Crystal record: Nb2Ru2GeSi (Pmc21)

This crystal was derived from Nb2Ni2GeSi (Pmc21; itself a constructed crystal) by replacing Ni by Ru.

Method
We optimised the atoms and lattice with plane-wave r2SCAN in VASP, keeping the symmetry. For comparison we relaxed it with PBEsol (VASP) and the machine-learned potential PET-OMat-S.

Computing times, on virtual CPUs of a shared Intel Xeon server
Method | k-points | One run
r2SCAN (VASP) | 9×5×6 | not given
r2SCAN (GPAW) | 9×5×6 | 5.7 min on 8 CPUs
PBEsol (VASP) | 9×5×6 | not given
OFR2 (VASP) | 9×5×6 | not given
PET-OMat-S | n/a | under 1 s on 1 CPU
One run is the wall time to compute the 12-atom cell from scratch, at fixed geometry with those k-points, plus any analysis of its bands, orbitals and charges, which differs between methods.

The density of states is a broadened average over interpolated bands, and can be 20% or more from the value at the Fermi level itself.

Structure
data_Nb2Ru2GeSi
_symmetry_space_group_name_H-M 'Pmc21'
_symmetry_Int_Tables_number 26
_cell_length_a 3.899
_cell_length_b 7.325
_cell_length_c 6.351
_cell_angle_alpha 90
_cell_angle_beta 90
_cell_angle_gamma 90
loop_
_atom_site_label
_atom_site_fract_x
_atom_site_fract_y
_atom_site_fract_z
Si1 0.5 0.129 0.7105
Ru1 0 0.6949 0.1375
Ru2 0.5 0.1802 0.3364
Ge1 0 0.3706 0.2509
Nb1 0 0.0647 0.0015
Nb2 0.5 0.5633 0.4605

Stability
At 0 K, PET-OMat-S finds no imaginary vibration in a supercell of 48 atoms.

Properties
Formation energy (eV/atom): r2SCAN gives −0.600, PBEsol gives −0.588, PET-OMat-S gives −0.539
Volume per atom (Å³): r2SCAN gives 15.12, PBEsol gives 14.87, PET-OMat-S gives 15.41
Bulk modulus (GPa): PET-OMat-S gives 211
Density of states within 0.4 eV of E_F (states/eV per atom): r2SCAN gives 0.62, PBEsol gives 0.68

It has no band gap in r2SCAN, and the states at the Fermi level are mainly Ru d and Nb d.